Relaxed structures: W2RuSe4

Films of W2RuSe4 were cut with (001), (010) or (100) faces. Each has the bulk's composition, and bare surfaces. Indices refer to the conventional cell of the ordered crystal (P-1). The in-plane lattice was held at the bulk's, and all atoms relaxed.

W2RuSe4 (P-1), relaxed in PBEsol:
{"group": "P-1", "cell": {"a": 6.59, "b": 6.601, "c": 6.722, "alpha": 91.86, "beta": 94.09, "gamma": 93.81}, "sites": [["Ru", "2i", 0.4504, 0.0879, 0.2678], ["Se", "2i", 0.1304, 0.8671, 0.2378], ["Se", "2i", 0.2184, 0.7094, 0.714], ["Se", "2i", 0.2613, 0.3684, 0.1271], ["Se", "2i", 0.3708, 0.2244, 0.6183], ["W", "2i", 0.2295, 0.0415, 0.9111], ["W", "2i", 0.4168, 0.7306, 0.052]]}

The (001) surface of W2RuSe4 (P-1), 13.4 Å film, relaxed in HSE06:
28
Lattice="6.6662 -0.0063 0 -0.4498 6.658 0 0 0 24.815" pbc="T T F"
Se 4.036 5.435 6.399
Se 5.365 2.047 7.062
Ru 3.306 0.746 7.275
Se 0.852 5.976 7.407
Se 2.045 2.652 8.17
W 5.106 6.572 8.394
W 2.913 5.119 8.653
W 4.293 2.005 9.363
W 2.076 0.539 9.623
Se 5.141 4.463 9.832
Se 6.345 1.139 10.568
Ru 3.884 6.365 10.802
Se 1.79 5.06 10.92
Se 3.099 1.769 11.592
Se 4.568 5.638 13.223
Se 5.878 2.347 13.895
Ru 3.784 1.043 14.013
Se 1.322 6.269 14.247
Se 2.527 2.945 14.982
W 6.041 0.211 15.192
W 3.375 5.403 15.452
W 4.754 2.289 16.162
W 2.562 0.835 16.421
Se 5.623 4.755 16.645
Se 0.15 1.438 17.408
Ru 4.812 0.004 17.54
Se 2.303 5.361 17.753
Se 3.631 1.972 18.416

The (001) surface of W2RuSe4 (P-1), 13.4 Å film, relaxed in PBEsol:
28
Lattice="6.5904 0.0001 0 -0.4384 6.5863 0 0 0 24.815" pbc="T T F"
Se 4.057 5.371 6.473
Se 5.344 2.088 7.125
Ru 3.301 0.751 7.337
Se 0.865 5.912 7.435
Se 1.996 2.642 8.185
W 5.112 6.538 8.464
W 2.902 5.046 8.71
W 4.241 2.057 9.416
W 2.008 0.556 9.664
Se 5.135 4.448 9.911
Se 6.269 1.19 10.651
Ru 3.831 6.333 10.852
Se 1.743 4.999 10.967
Se 3.007 1.832 11.615
Se 4.581 5.504 13.2
Se 5.844 2.336 13.848
Ru 3.757 1.003 13.963
Se 1.318 6.146 14.164
Se 2.453 2.888 14.904
W 6.018 0.194 15.151
W 3.347 5.278 15.399
W 4.685 2.29 16.105
W 2.476 0.798 16.351
Se 5.591 4.693 16.63
Se 0.132 1.423 17.38
Ru 4.286 6.585 17.478
Se 2.243 5.248 17.69
Se 3.531 1.964 18.342

The (001) surface of W2RuSe4 (P-1), 13.4 Å film, relaxed in r2SCAN:
28
Lattice="6.6876 -0.0128 0 -0.4577 6.6786 0 0 0 24.815" pbc="T T F"
Se 4.038 5.449 6.383
Se 5.383 2.062 7.046
Ru 3.316 0.749 7.274
Se 0.833 6.001 7.394
Se 2.043 2.672 8.159
W 5.115 6.595 8.384
W 2.906 5.134 8.646
W 4.302 2.02 9.36
W 2.071 0.548 9.624
Se 5.148 4.472 9.827
Se 6.367 1.148 10.566
Ru 3.877 6.391 10.795
Se 1.77 5.076 10.925
Se 3.094 1.797 11.595
Se 4.591 5.625 13.22
Se 5.915 2.346 13.89
Ru 3.808 1.032 14.02
Se 1.318 6.274 14.249
Se 2.537 2.95 14.988
W 6.072 0.196 15.191
W 3.383 5.403 15.455
W 4.779 2.288 16.169
W 2.571 0.828 16.431
Se 5.642 4.751 16.656
Se 0.165 1.434 17.421
Ru 4.826 -0.005 17.541
Se 2.302 5.361 17.769
Se 3.647 1.973 18.432

The (010) surface of W2RuSe4 (P-1), 13.2 Å film, relaxed in HSE06:
28
Lattice="6.8308 0.0054 0 -0.4716 6.6495 0 0 0 24.4323" pbc="T T F"
Se 0.756 2.189 6.38
Se 1.678 5.476 6.949
W 6.36 4.218 7.207
Se 4.215 2.888 7.431
Se 5.046 6.209 8.017
Ru 1.786 3.396 8.294
W 6.33 2.031 8.608
W 0.482 5.56 9.177
Ru 4.995 4.192 9.491
Se 1.765 1.385 9.732
Se 2.58 4.697 10.325
W 0.441 3.352 10.647
Se 5.086 2.099 10.793
Se 5.955 5.519 11.342
Se 1.057 2.517 13.091
Se 1.925 5.937 13.639
W -0.26 4.679 13.786
Se 4.432 3.339 14.107
Se 5.247 6.651 14.7
Ru 2.016 3.844 14.941
W 6.53 2.476 15.256
W 0.681 6.004 15.825
Ru 5.225 4.64 16.139
Se 1.966 1.827 16.416
Se 2.796 5.148 17.002
W 0.652 3.818 17.226
Se 5.333 2.56 17.483
Se 6.255 5.847 18.052

The (010) surface of W2RuSe4 (P-1), 13.2 Å film, relaxed in PBEsol:
28
Lattice="6.7227 0.0001 0 -0.4692 6.5736 0 0 0 24.4323" pbc="T T F"
Se 0.818 2.148 6.434
Se 1.698 5.465 6.99
W 6.279 4.17 7.22
Se 4.162 2.814 7.419
Se 4.934 6.138 8.018
Ru 1.801 3.386 8.35
W 6.25 1.972 8.642
W 0.477 5.55 9.207
Ru 4.899 4.133 9.505
Se 1.796 1.387 9.793
Se 2.549 4.705 10.41
W 0.441 3.327 10.706
Se 4.983 2.04 10.824
Se 5.82 5.496 11.348
Se 1.074 2.442 13.084
Se 1.911 5.898 13.608
W -0.269 4.611 13.726
Se 4.345 3.234 14.023
Se 5.098 6.551 14.64
Ru 1.996 3.806 14.927
W 6.417 2.388 15.225
W 0.644 5.966 15.79
Ru 5.093 4.552 16.082
Se 1.96 1.801 16.414
Se 2.732 5.125 17.013
W 0.615 3.768 17.213
Se 5.197 2.473 17.443
Se 6.076 5.791 17.998

The (010) surface of W2RuSe4 (P-1), 13.2 Å film, relaxed in r2SCAN:
28
Lattice="6.8424 -0.0134 0 -0.4907 6.6696 0 0 0 24.4323" pbc="T T F"
Se 0.755 2.194 6.353
Se 1.676 5.503 6.931
W 6.364 4.21 7.188
Se 4.215 2.867 7.393
Se 5.043 6.211 7.997
Ru 1.779 3.408 8.284
W 6.333 2.011 8.593
W 0.474 5.576 9.17
Ru 4.998 4.175 9.48
Se 1.765 1.378 9.727
Se 2.576 4.716 10.34
W 0.434 3.354 10.645
Se 5.081 2.067 10.79
Se 5.952 5.515 11.347
Se 1.049 2.524 13.085
Se 1.92 5.972 13.642
W -0.275 4.699 13.787
Se 4.425 3.323 14.093
Se 5.727 -0.008 14.706
Ru 2.003 3.864 14.952
W 6.527 2.463 15.263
W 0.669 6.029 15.84
Ru 5.222 4.632 16.148
Se 1.959 1.828 16.436
Se 2.786 5.172 17.039
W 0.637 3.829 17.245
Se 5.325 2.536 17.501
Se 6.246 5.846 18.079

The (100) surface of W2RuSe4 (P-1), 13.1 Å film, relaxed in HSE06:
28
Lattice="6.6732 -0.0242 0 -0.2444 6.8265 0 0 0 24.4073" pbc="T T F"
Se 0.615 5.427 6.373
Se 1.906 2.019 7.033
W 6.464 0.682 7.207
Se 4.098 6.109 7.312
Se 5.293 2.757 8.058
W 1.68 6.654 8.322
Ru 6.079 5.214 8.545
Ru 0.773 2.075 9.235
W 5.15 0.612 9.456
Se 1.534 4.518 9.687
Se 2.744 1.171 10.428
W 0.38 6.582 10.642
Se 4.908 5.255 10.721
Se 6.15 1.977 11.344
Se 1.161 5.805 13.063
Se 2.403 2.527 13.686
W 0.257 1.224 13.766
Se 4.567 6.611 13.979
Se 5.777 3.264 14.72
W 2.405 0.343 14.951
Ru -0.136 5.731 15.172
Ru 1.231 2.568 15.862
W 5.631 1.128 16.085
Se 2.017 5.025 16.349
Se 3.212 1.673 17.095
W 1.091 0.273 17.2
Se 5.405 5.763 17.375
Se 0.022 2.379 18.035

The (100) surface of W2RuSe4 (P-1), 13.1 Å film, relaxed in PBEsol:
28
Lattice="6.6008 -0.001 0 -0.2184 6.7191 0 0 0 24.4073" pbc="T T F"
Se 0.699 5.314 6.428
Se 1.932 2.04 7.068
W 6.422 0.705 7.221
Se 4.102 6.007 7.327
Se 5.2 2.752 8.043
W 1.749 6.568 8.37
Ru 6.075 5.142 8.593
Ru 0.77 2.082 9.258
W 5.072 0.637 9.472
Se 1.621 4.461 9.764
Se 2.728 1.212 10.49
W 0.414 6.496 10.702
Se 4.871 5.176 10.759
Se 6.053 2.026 11.349
Se 1.204 5.659 13.058
Se 2.387 2.51 13.648
W 0.243 1.191 13.705
Se 4.53 6.473 13.917
Se 5.636 3.225 14.643
W 2.405 0.329 14.935
Ru -0.113 5.604 15.149
Ru 1.182 2.544 15.814
W 5.508 1.117 16.037
Se 2.058 4.933 16.364
Se 3.156 1.679 17.08
W 1.054 0.261 17.187
Se 5.326 5.646 17.339
Se -0.042 2.373 17.979

The (100) surface of W2RuSe4 (P-1), 13.1 Å film, relaxed in r2SCAN:
28
Lattice="6.6942 -0.017 0 -0.2378 6.8383 0 0 0 24.4073" pbc="T T F"
Se 0.62 5.424 6.348
Se 1.903 2.02 7
W 6.475 0.681 7.189
Se 4.104 6.116 7.297
Se 5.285 2.759 8.033
W 1.69 6.658 8.305
Ru 6.106 5.225 8.541
Ru 0.767 2.069 9.219
W 5.16 0.614 9.452
Se 1.565 4.52 9.689
Se 2.758 1.173 10.421
W 0.39 6.587 10.642
Se 4.928 5.261 10.733
Se 6.164 1.988 11.349
Se 1.178 5.816 13.058
Se 2.414 2.543 13.674
W 0.258 1.233 13.766
Se 4.584 6.631 13.986
Se 5.777 3.283 14.719
W 2.42 0.351 14.955
Ru -0.12 5.752 15.188
Ru 1.236 2.578 15.866
W 5.652 1.145 16.102
Se 2.057 5.044 16.374
Se 3.238 1.687 17.11
W 1.104 0.284 17.218
Se 5.439 5.784 17.407
Se 0.027 2.396 18.059
